Relaxed structures from a DFT study of an O vacancy near the interface of amorphous Al2O3 on amorphous In3GaZn2O8

They can include metastable forms and reference structures, such as a clean host or a free molecule. Learned potentials proposed many of the starting structures, and made any amorphous part.

A periodic cell (Al52Ga10In30O157Zn20, charge +2), relaxed in r2SCAN:
269
Lattice="11 0 0 0 11 0 0 0 26.1985" pbc="T T T"
O 0.758 4.899 0.002
O 0.336 10.094 0.172
Zn 5.234 5.182 0.276
O 7.516 9.451 0.262
In 8.112 3.633 0.521
In 2.476 3.633 0.66
O 5.533 7.131 0.747
Zn 6.896 0.23 0.775
Zn 3.661 0.317 0.776
O 6.004 3.181 1.037
In 9.409 9.285 1.02
In 3.469 7.517 1.124
O 1.32 7.82 1.163
In 10.82 6.297 1.279
O 3.617 5.225 1.462
O 8.954 5.24 1.537
Zn 10.981 2.278 1.556
O 9.142 2.325 1.744
O 3.328 9.663 1.772
O 3.432 1.988 1.904
Zn 1.376 9.762 1.955
O 1.273 3.426 2.441
O 9.572 7.71 2.353
O 5.889 0.114 2.477
O 0.869 0.717 2.528
O 8.873 10.586 2.627
In 5.434 2.179 2.709
O 3.961 7.22 3.19
Ga 4.12 5.324 3.286
Zn 8.671 5.863 3.31
Ga 2.268 1.701 3.387
Ga 10.373 0.081 3.545
Zn 8.937 2.697 3.595
O 0.566 6.465 3.556
In 4.287 9.553 3.628
O 0.34 9.477 3.704
O 5.265 4.014 3.778
O 7.17 2.037 3.989
Ga 10.323 7.86 4.068
In 0.756 4.429 4.228
In 7.274 10.743 4.185
O 3.428 0.432 4.286
Zn 2.299 7.106 4.307
O 9.593 4.37 4.369
O 6.099 8.984 4.399
O 2.821 5.208 4.622
O 10.101 1.459 4.682
O 8.617 7.184 4.775
O 1.801 2.622 4.944
O 2.897 8.726 5.202
In 6.303 3.172 5.531
In 6.616 7.288 5.455
Zn 1.218 9.607 5.474
O 8.829 10.148 5.648
O 7.057 5.177 5.929
O 10.926 8.074 5.877
O 6.276 0.498 5.956
Zn 4.305 0.701 5.99
Zn 1.053 1.671 6.45
O 4.468 2.66 6.425
In 2.815 4.094 6.444
O 0.779 4.917 6.367
O 4.863 6.763 6.402
In 9.344 4.457 6.458
In 9.224 1.014 6.559
O 7.958 2.813 6.797
In 9.11 8.403 6.907
O 0.762 10.781 6.911
Zn 0.519 6.624 7.11
In 3.784 8.331 7.137
O 10.464 2.623 7.234
Zn 5.75 5.338 7.423
O 7.101 8.409 7.537
O 9.548 6.218 7.626
O 4.241 10.373 7.561
O 2.091 2.594 7.832
O 1.769 7.914 7.897
In 6.448 10.7 7.867
O 4.034 4.673 8.198
Ga 0.873 9.6 8.315
O 8.386 0.481 8.403
In 4.009 2.47 8.654
O 10.14 9.043 8.758
O 5.902 1.612 8.909
In 7.678 2.724 8.908
O 6.783 4.771 8.992
In 0.349 2.965 9.141
O 4.357 8.039 9.197
Zn 8.641 5.518 9.263
In 6.524 7.975 9.614
O 9.386 3.754 9.736
O 10.934 1.047 9.92
Zn 2.223 7.573 9.857
O 1.848 9.641 9.872
O 6.25 10.017 9.92
In 4.053 10.092 9.867
O 3.363 1.03 10.057
In 4.7 5.184 10.154
In 9.163 0.076 10.299
O 8.445 7.171 10.298
O 1.797 3.749 10.392
Ga 10.102 8.013 10.35
O 0.477 6.877 10.593
Zn 1.565 0.42 10.662
O 4.6 3.221 10.717
Zn 5.854 1.647 10.945
O 7.88 1.665 10.914
O 3.143 6.371 11.072
O 5.956 6.532 11.095
O 9.822 9.485 11.503
Ga 2.964 2.779 11.575
In 1.377 5.323 11.844
In 9.055 3.011 11.976
O 3.764 9.566 11.998
Zn 7.763 6.502 12.123
O 2.024 1.339 12.279
In 4.485 7.512 12.303
O 10.782 3.972 12.393
O 7.835 4.627 12.568
O 5.285 1.207 12.709
O 6.238 8.557 12.738
O 2.911 4.138 12.816
Zn 5.498 10.329 12.912
O 9.966 1.336 13.195
Ga 9.912 8.969 13.304
O 8.697 7.575 13.466
Ga 0.771 1.434 13.578
In 2.451 9.482 13.64
O 0.622 8.394 13.694
O 0.864 5.681 13.968
O 3.376 7.55 13.997
Al 10.916 4.24 14.119
Ga 5.886 2.066 14.201
O 7.718 2.448 14.333
O 5.652 3.904 14.251
Al 7.479 4.277 14.267
Zn 3.814 4.493 14.383
In 7.14 8.5 14.615
O 1.308 10.975 14.559
O 0.896 2.893 14.68
O 6.373 10.473 14.698
O 9.403 9.933 14.815
O 9.388 4.534 14.946
Al 0.736 7.104 14.918
In 9.105 1.08 15.178
O 7.248 5.752 15.341
O 3.047 9.409 15.711
O 10.19 7.276 15.824
O 5.257 1.595 15.924
O 4.028 5.788 15.9
Al 8.957 5.985 15.923
Al 3.617 7.653 15.853
O 5.595 7.708 15.952
O 2.994 3.539 16.243
O 1.893 6.89 16.198
Al 6.14 0.083 16.315
Al 9.759 8.976 16.314
Al 1.806 10.55 16.268
Al 1.2 2.656 16.438
Al 5.744 5.883 16.398
O 10.361 2.084 16.625
O 8.071 8.485 16.627
Al 2.348 5.202 16.688
O 7.83 0.419 16.783
O 2.029 1.175 16.875
Al 4.53 2.894 16.942
O 0.272 9.746 16.935
O 0.628 4.313 17.008
O 5.727 4.205 17.208
Al 9.775 3.584 17.403
O 5.479 9.866 17.404
O 8.888 5.17 17.49
Al 6.523 8.296 17.491
O 8.036 2.902 17.811
O 3.818 7.77 17.852
O 6.618 6.432 17.957
Al 7.266 4.479 18.088
O 2.57 10.292 18.209
Al 7.922 1.251 18.341
Al 4.058 9.423 18.337
O 4.196 2.06 18.441
O 2.525 5.31 18.441
Al 2.533 1.171 18.706
Al 0.812 9.646 18.674
O 1.418 2.594 18.849
Al 2.672 6.977 18.935
O 6.465 0.638 19.146
Al 1.1 4.384 19.109
O 10.185 3.509 19.192
O 1.301 8.025 19.154
O 6.82 8.578 19.24
O 10.128 9.114 19.275
O 9.324 0.916 19.375
O 0.028 5.771 19.456
O 0.77 0.219 19.589
Al 10.882 1.877 19.583
Al 7.205 6.846 19.681
O 7.496 4.763 19.846
Al 10.648 7.462 19.916
Al 5.071 1.589 19.954
Al 9.426 5.055 19.978
O 8.91 6.826 20.06
O 4.511 9.388 20.129
Al 6.372 10.038 20.261
Al 9.473 10.383 20.268
O 3.333 0.927 20.398
O 3.38 6.816 20.536
O 5.89 6.42 20.821
O 1.817 4.339 20.935
O 5.904 2.861 20.969
O 7.957 10.242 21.067
Al 4.797 7.801 21.25
O 0.433 1.918 21.32
Al 6.134 4.665 21.254
O 5.551 0.393 21.359
Al 0.961 0.195 21.477
Al 3.797 10.536 21.455
Al 2.924 5.537 21.649
O 0.144 7.444 21.634
O 2.099 9.825 21.57
O 9.857 4.631 21.653
O 10.408 10.416 21.748
O 6.144 8.788 21.963
Al 1.363 3.118 22.13
O 4.364 4.647 22.224
Al 6.49 1.677 22.316
Al 1.7 8.159 22.4
Al 0.1 5.77 22.538
O 3.637 8.172 22.614
Al 7.522 9.588 22.642
O 8.143 2.317 22.737
O 7.209 4.927 22.711
O 1.864 6.31 22.839
O 2.77 2.443 23.04
Al 8.799 4.103 22.98
O 3.982 10.876 23.28
O 1.047 0.433 23.442
O 0.651 4.069 23.401
Al 10.407 9.996 23.43
O 6.975 0.068 23.544
Al 4.135 3.461 23.523
O 8.935 8.907 23.49
O 5.526 2.374 23.669
O 9.791 5.889 23.786
Al 2.692 0.864 23.875
O 0.712 8.821 23.867
Al 6.577 5.725 24.154
Al 4.123 7.822 24.243
Al 8.587 1.576 24.315
O 4.965 6.306 24.349
Al 5.399 10.714 24.34
Al 9.199 7.385 24.41
O 9.842 0.341 24.561
O 9.316 3.378 24.654
O 5.362 9.016 24.839
O 7.521 7.063 24.878
Al 0.018 3.839 24.997
Al 0.57 0.601 25.299
O 4.017 3.518 25.332
O 6.66 4.387 25.289
O 2.781 8.019 25.347
Al 5.758 2.549 25.512
O 2.387 0.607 25.559
Al 1.014 8.443 25.615
O 7.495 1.74 25.691
O 5.194 0.727 25.795
O 0.516 2.319 25.841
O 10.232 7.748 25.808
Al 6.501 8.136 25.902

A periodic cell (Al52Ga10In30O157Zn20, charge +2), relaxed in HSE06:
269
Lattice="11 0 0 0 11 0 0 0 26.1985" pbc="T T T"
O 0.759 4.87 0.01
Zn 5.2 5.208 0.21
O 0.321 10.084 0.172
O 7.522 9.442 0.256
In 8.108 3.63 0.522
In 2.484 3.633 0.677
O 5.518 7.154 0.725
Zn 6.892 0.221 0.759
Zn 3.663 0.316 0.771
O 6.022 3.156 1.026
In 9.4 9.27 1.022
In 3.467 7.53 1.117
O 1.321 7.805 1.144
In 10.814 6.291 1.251
O 3.623 5.223 1.445
O 8.96 5.235 1.522
Zn 10.992 2.26 1.552
O 9.153 2.344 1.744
O 3.323 9.659 1.785
O 3.437 1.98 1.915
Zn 1.366 9.751 1.953
O 9.596 7.701 2.334
O 1.283 3.414 2.444
O 5.908 0.128 2.473
O 0.866 0.705 2.551
O 8.877 10.567 2.635
In 5.448 2.177 2.695
O 3.953 7.203 3.17
Ga 4.12 5.312 3.265
Zn 8.681 5.84 3.302
Ga 2.277 1.679 3.397
Ga 10.367 0.064 3.561
Zn 8.933 2.675 3.597
O 0.562 6.444 3.555
In 4.272 9.533 3.638
O 0.333 9.461 3.707
O 5.268 4.005 3.753
O 7.157 2.037 4.007
Ga 10.323 7.84 4.058
In 0.765 4.414 4.224
In 7.267 10.731 4.181
O 3.443 0.413 4.291
Zn 2.304 7.076 4.299
O 9.602 4.353 4.375
O 6.09 8.982 4.386
O 2.837 5.18 4.612
O 10.084 1.439 4.694
O 8.605 7.186 4.741
O 1.797 2.602 4.946
O 2.899 8.697 5.2
In 6.298 3.199 5.515
In 6.631 7.305 5.459
Zn 1.218 9.576 5.471
O 8.831 10.157 5.652
O 7.04 5.182 5.907
O 10.908 8.058 5.873
O 6.315 0.474 5.976
Zn 4.343 0.69 5.985
O 4.481 2.655 6.422
In 2.813 4.066 6.434
In 9.343 4.443 6.448
O 0.804 4.908 6.35
O 4.891 6.795 6.412
Zn 1.032 1.663 6.465
In 9.162 1.035 6.551
O 7.938 2.833 6.806
In 9.121 8.43 6.906
O 0.815 10.759 6.911
Zn 0.505 6.61 7.103
In 3.781 8.329 7.136
O 10.443 2.614 7.238
Zn 5.751 5.346 7.415
O 7.131 8.395 7.538
O 4.268 10.35 7.55
O 9.547 6.188 7.607
O 2.086 2.6 7.842
O 1.771 7.902 7.891
In 6.447 10.714 7.894
O 4.036 4.662 8.185
Ga 0.883 9.586 8.31
O 8.387 0.485 8.417
In 4.006 2.465 8.65
O 10.153 9.03 8.747
O 5.907 1.638 8.924
In 7.67 2.75 8.916
O 6.779 4.782 8.989
In 0.332 2.972 9.137
O 4.358 8.031 9.185
Zn 8.638 5.529 9.255
In 6.516 7.968 9.595
O 9.379 3.759 9.733
O 10.95 1.064 9.928
Zn 2.193 7.578 9.859
O 1.85 9.642 9.866
O 6.235 9.996 9.911
In 4.054 10.064 9.861
O 3.4 0.996 10.021
In 4.668 5.2 10.133
In 9.178 0.127 10.312
O 8.43 7.18 10.299
O 1.744 3.799 10.393
Ga 10.074 8.04 10.355
Zn 1.602 0.444 10.639
O 0.449 6.911 10.621
O 4.544 3.242 10.712
O 7.886 1.694 10.922
Zn 5.823 1.673 10.952
O 3.123 6.381 11.064
O 5.925 6.539 11.074
O 9.792 9.512 11.505
Ga 2.91 2.867 11.584
In 1.334 5.363 11.854
In 9.044 3.032 11.997
O 3.751 9.561 12.013
Zn 7.733 6.523 12.132
O 2.016 1.4 12.253
In 4.462 7.508 12.296
O 10.768 3.981 12.41
O 7.834 4.645 12.594
O 5.33 1.197 12.721
O 2.886 4.207 12.825
O 6.206 8.522 12.773
Zn 5.491 10.314 12.928
O 9.98 1.365 13.222
Ga 9.9 8.989 13.311
O 8.676 7.612 13.472
Ga 0.789 1.451 13.581
O 0.607 8.41 13.717
In 2.45 9.456 13.659
O 0.818 5.706 13.96
O 3.38 7.542 14.004
Al 10.911 4.244 14.133
Ga 5.899 2.06 14.215
O 7.724 2.455 14.347
O 5.652 3.894 14.264
Al 7.475 4.278 14.286
Zn 3.816 4.485 14.398
O 1.355 10.991 14.545
In 7.121 8.494 14.633
O 0.908 2.908 14.69
O 6.37 10.46 14.716
O 9.418 9.959 14.825
Al 0.719 7.11 14.931
O 9.389 4.533 14.97
In 9.113 1.097 15.188
O 7.251 5.744 15.363
O 3.037 9.393 15.72
O 10.176 7.282 15.837
O 5.268 1.592 15.934
O 4.03 5.785 15.92
Al 8.957 5.981 15.941
Al 3.61 7.64 15.861
O 5.595 7.699 15.968
O 1.888 6.871 16.194
Al 6.15 0.08 16.328
O 3.004 3.538 16.252
Al 9.753 8.987 16.312
Al 1.809 10.552 16.267
Al 1.201 2.658 16.449
Al 5.744 5.88 16.417
O 10.363 2.094 16.624
O 8.064 8.503 16.626
Al 2.354 5.196 16.704
O 7.836 0.436 16.784
O 2.027 1.175 16.878
O 0.274 9.747 16.931
Al 4.539 2.891 16.951
O 0.638 4.311 17.021
O 5.734 4.202 17.223
Al 9.783 3.585 17.413
O 5.482 9.862 17.41
O 8.898 5.17 17.507
Al 6.524 8.293 17.499
O 8.047 2.908 17.824
O 3.809 7.768 17.856
O 6.627 6.427 17.965
Al 7.274 4.482 18.096
O 2.571 10.294 18.206
Al 7.928 1.256 18.346
Al 4.055 9.419 18.334
O 4.2 2.056 18.445
O 2.523 5.31 18.453
Al 2.538 1.169 18.706
Al 0.814 9.645 18.67
O 1.422 2.59 18.851
Al 2.669 6.976 18.942
O 6.472 0.639 19.146
Al 1.098 4.38 19.114
O 10.199 3.51 19.199
O 1.301 8.026 19.155
O 6.813 8.567 19.245
O 10.134 9.113 19.272
O 9.334 0.918 19.371
O 0.033 5.771 19.461
O 0.772 0.213 19.591
Al 10.893 1.874 19.586
Al 7.208 6.84 19.689
O 7.499 4.768 19.852
Al 10.652 7.462 19.917
Al 5.077 1.584 19.955
Al 9.432 5.059 19.977
O 8.915 6.826 20.056
O 4.509 9.387 20.125
Al 6.373 10.032 20.261
Al 9.484 10.385 20.262
O 3.339 0.922 20.392
O 3.386 6.812 20.537
O 5.894 6.417 20.83
O 1.82 4.338 20.941
O 5.905 2.86 20.973
O 7.964 10.24 21.052
Al 4.801 7.802 21.243
O 0.447 1.912 21.32
Al 6.139 4.661 21.26
O 5.555 0.394 21.353
Al 3.802 10.535 21.448
Al 0.967 0.189 21.476
O 9.862 4.63 21.649
O 0.15 7.442 21.633
O 2.107 9.822 21.574
Al 2.928 5.536 21.653
O 10.412 10.416 21.743
O 6.147 8.8 21.943
Al 1.365 3.118 22.132
O 4.362 4.643 22.236
Al 6.496 1.678 22.318
Al 1.702 8.155 22.399
Al 0.102 5.768 22.53
O 3.643 8.16 22.612
Al 7.524 9.596 22.628
O 8.145 2.327 22.74
O 7.214 4.928 22.712
O 1.863 6.309 22.836
O 2.766 2.441 23.05
Al 8.811 4.117 22.984
O 3.983 10.88 23.268
O 1.048 0.426 23.436
O 0.649 4.067 23.4
Al 10.407 9.995 23.423
O 6.973 0.071 23.525
Al 4.136 3.451 23.526
O 8.933 8.911 23.478
O 5.525 2.367 23.67
O 9.782 5.892 23.766
Al 2.69 0.855 23.87
O 0.709 8.82 23.863
Al 6.585 5.724 24.15
Al 4.128 7.826 24.242
Al 8.602 1.593 24.31
Al 5.402 10.723 24.32
O 4.973 6.308 24.36
Al 9.201 7.389 24.394
O 9.845 0.343 24.545
O 9.326 3.381 24.654
O 5.37 9.023 24.816
O 7.523 7.067 24.864
Al 0.032 3.816 24.997
Al 0.571 0.584 25.288
O 4.018 3.515 25.334
O 6.664 4.391 25.29
O 2.785 8.025 25.343
O 2.385 0.579 25.549
Al 5.77 2.544 25.508
Al 1.011 8.442 25.609
O 7.505 1.739 25.677
O 5.199 0.72 25.785
O 0.519 2.296 25.836
O 10.232 7.742 25.794
Al 6.5 8.14 25.882

A periodic cell (Al52Ga10In30O157Zn20, charge +1, net moment 1 μB), relaxed in HSE06:
269
Lattice="11 0 0 0 11 0 0 0 26.1985" pbc="T T T"
Ga 5.234 5.097 0.161
O 0.329 10.058 0.18
O 7.51 9.354 0.251
In 8.144 3.592 0.436
In 2.406 3.731 0.687
Zn 6.986 0.15 0.826
Zn 3.627 0.338 0.809
O 6.111 6.773 0.833
O 5.941 3.284 0.97
In 9.413 9.174 1.046
O 8.923 5.328 1.139
O 3.717 5.32 1.232
In 3.186 7.462 1.205
O 1.101 7.698 1.175
In 10.883 5.95 1.555
Zn 0.004 2.365 1.653
O 9.145 2.414 1.747
O 3.196 9.664 1.764
O 3.26 2.074 1.903
Zn 7.704 6.523 2.044
Zn 1.263 9.789 1.98
O 0.944 3.985 2.292
O 5.797 0.175 2.356
O 9.312 7.612 2.425
O 8.807 10.606 2.482
O 0.833 0.777 2.578
In 5.41 2.182 2.643
O 3.914 7.287 3.103
Zn 4.199 5.266 3.311
Ga 10.247 0.069 3.54
Ga 2.321 1.555 3.482
Zn 8.903 2.821 3.61
O 0.505 6.502 3.643
O 0.164 9.434 3.641
In 4.204 9.483 3.611
O 7.184 1.98 3.914
O 5.051 3.707 3.889
Ga 10.13 7.709 4.147
O 6.093 9.048 4.218
In 7.214 10.802 4.183
O 3.492 0.373 4.298
In 0.726 4.429 4.405
O 9.641 4.407 4.371
Zn 2.312 7.051 4.368
O 10.04 1.492 4.598
O 2.802 5.224 4.687
In 6.466 7.042 4.722
O 1.768 2.585 4.881
O 8.543 7.229 5.137
O 2.897 8.7 5.211
Zn 1.143 9.504 5.39
In 6.241 2.97 5.543
O 8.802 10.248 5.576
O 6.777 5.082 5.699
O 10.852 8.097 5.917
O 6.28 0.596 5.994
Zn 4.273 0.679 6.061
In 8.831 5.009 6.123
O 5.167 7.064 6.361
In 9.161 1.139 6.475
Zn 1.141 1.629 6.504
O 4.416 2.62 6.499
In 2.852 4.145 6.483
O 0.862 4.918 6.507
O 8.018 2.995 6.733
In 8.952 8.486 6.888
O 1.044 10.705 6.857
Zn 0.453 6.634 7.125
In 3.868 8.379 7.157
O 10.562 2.312 7.35
Zn 5.774 5.518 7.344
O 9.459 6.309 7.627
O 4.287 10.406 7.61
O 2.141 2.658 7.855
O 1.839 7.881 7.895
O 7.22 8.791 7.976
In 6.45 10.799 7.97
O 4.099 4.793 8.155
Ga 0.941 9.545 8.249
O 8.389 0.601 8.379
In 4.043 2.546 8.674
In 7.761 2.81 8.836
O 10.194 9.118 8.765
O 5.957 1.739 8.887
O 6.808 4.86 8.905
In 0.364 3.028 9.091
Zn 8.639 5.598 9.262
O 4.396 8.125 9.258
O 9.41 3.84 9.731
Zn 2.284 7.58 9.845
In 6.561 8.196 9.872
O 1.842 9.71 9.852
In 3.991 10.16 9.899
O 3.347 1.118 10.068
In 4.81 5.234 10.1
In 9.222 0.12 10.213
O 10.884 1.279 10.218
O 6.12 10.238 10.161
Ga 10.149 8.074 10.342
O 1.793 3.785 10.388
O 8.501 7.214 10.382
O 0.534 6.951 10.633
Zn 1.539 0.486 10.658
O 4.633 3.284 10.7
Zn 5.937 1.657 10.92
O 7.945 1.703 10.887
O 3.204 6.363 11.062
O 6.007 6.556 11.136
Ga 2.984 2.801 11.532
O 9.823 9.536 11.509
In 1.416 5.34 11.831
In 9.182 3.014 11.871
O 3.726 9.567 12.037
Zn 7.845 6.436 12.14
O 2.075 1.363 12.303
In 4.479 7.523 12.296
O 10.822 4.027 12.412
O 7.927 4.575 12.618
O 5.342 1.247 12.703
O 6.226 8.584 12.714
O 2.912 4.136 12.811
Zn 5.513 10.365 12.832
O 10.009 1.424 13.279
Ga 9.911 8.982 13.293
O 8.685 7.6 13.495
Ga 0.824 1.461 13.59
O 0.612 8.405 13.745
In 2.451 9.465 13.664
O 0.889 5.69 13.991
O 3.4 7.543 14.01
Al 10.952 4.242 14.133
Ga 5.899 2.062 14.219
O 5.679 3.903 14.273
Al 7.519 4.228 14.295
Zn 3.843 4.487 14.352
O 7.707 2.43 14.464
In 7.121 8.518 14.591
O 1.342 10.982 14.569
O 0.939 2.91 14.714
O 6.354 10.461 14.697
O 9.416 9.947 14.814
Al 0.745 7.098 14.944
O 9.453 4.504 15.033
In 9.137 1.087 15.192
O 7.287 5.696 15.382
O 3.041 9.379 15.739
Al 3.625 7.628 15.85
O 5.257 1.574 15.941
O 4.043 5.765 15.905
O 10.201 7.262 15.857
O 5.613 7.678 15.945
Al 8.981 5.966 15.96
O 1.91 6.865 16.219
Al 6.155 0.068 16.309
O 3.011 3.518 16.279
Al 9.757 8.971 16.29
Al 1.806 10.536 16.265
Al 5.76 5.852 16.39
Al 1.225 2.642 16.459
O 8.073 8.482 16.613
O 10.393 2.062 16.651
Al 2.385 5.183 16.698
O 7.84 0.402 16.791
O 2.04 1.15 16.895
O 0.274 9.73 16.935
Al 4.54 2.869 16.956
O 0.661 4.291 17.062
O 5.73 4.183 17.231
Al 9.796 3.568 17.387
O 5.495 9.849 17.409
O 8.915 5.159 17.541
Al 6.534 8.275 17.477
O 8.055 2.887 17.81
O 3.84 7.745 17.866
O 6.631 6.412 17.954
Al 7.279 4.458 18.076
O 2.582 10.267 18.229
Al 7.936 1.235 18.337
Al 4.069 9.399 18.328
O 4.201 2.03 18.456
O 2.551 5.293 18.454
Al 2.54 1.139 18.71
Al 0.816 9.617 18.663
O 1.436 2.564 18.869
Al 2.681 6.96 18.937
Al 1.109 4.357 19.076
O 1.304 7.999 19.148
O 6.479 0.63 19.161
O 10.201 3.48 19.183
O 6.817 8.552 19.238
O 10.138 9.088 19.283
O 9.335 0.892 19.375
O 0.048 5.743 19.462
O 0.78 0.184 19.584
Al 10.896 1.849 19.575
Al 7.206 6.824 19.668
O 7.482 4.734 19.837
Al 9.435 5.029 19.931
Al 10.655 7.434 19.906
Al 5.071 1.563 19.956
O 8.914 6.793 20.032
O 4.52 9.366 20.14
Al 6.377 10.019 20.245
Al 9.484 10.361 20.269
O 3.331 0.9 20.413
O 3.376 6.811 20.552
O 5.893 6.398 20.824
O 1.853 4.308 20.935
O 5.868 2.843 20.985
O 7.956 10.222 21.055
Al 6.155 4.635 21.216
O 0.459 1.873 21.312
Al 4.798 7.781 21.262
O 5.55 0.37 21.362
Al 0.985 0.151 21.456
Al 3.813 10.518 21.458
O 9.841 4.597 21.61
O 0.147 7.407 21.622
O 2.129 9.775 21.592
Al 2.922 5.524 21.66
O 10.429 10.394 21.737
O 6.137 8.764 21.982
Al 1.378 3.083 22.109
Al 6.472 1.644 22.327
O 4.372 4.683 22.302
Al 1.686 8.11 22.412
Al 0.087 5.724 22.502
Al 7.527 9.572 22.63
O 8.119 2.279 22.736
O 7.199 4.89 22.676
O 3.655 8.058 22.682
O 1.842 6.268 22.841
Al 8.81 4.097 22.958
O 2.768 2.408 23.059
O 3.978 10.819 23.295
O 1.039 0.377 23.446
O 0.615 4.019 23.35
O 8.966 8.921 23.425
Al 10.444 10 23.43
Al 4.131 3.428 23.526
O 6.933 0.003 23.566
O 5.508 2.339 23.667
O 9.759 5.863 23.722
Al 2.678 0.812 23.878
O 0.712 8.77 23.87
Al 6.554 5.721 24.073
Al 8.599 1.571 24.31
Al 9.198 7.386 24.323
Al 4.046 7.77 24.339
Al 5.376 10.638 24.382
O 9.844 0.338 24.559
O 9.317 3.35 24.615
O 4.955 6.277 24.628
O 7.474 7.113 24.631
Al 0.031 3.815 24.969
O 5.276 8.943 24.969
O 6.644 4.407 25.229
Al 0.558 0.591 25.342
O 4.057 3.563 25.331
O 2.7 7.942 25.431
Al 5.74 2.463 25.493
O 2.371 0.61 25.559
Al 0.876 8.354 25.639
O 7.479 1.724 25.681
O 5.162 0.707 25.787
O 10.116 7.795 25.752
Al 6.548 8.035 25.848
O 0.477 2.313 25.875
O 0.823 4.95 26.037
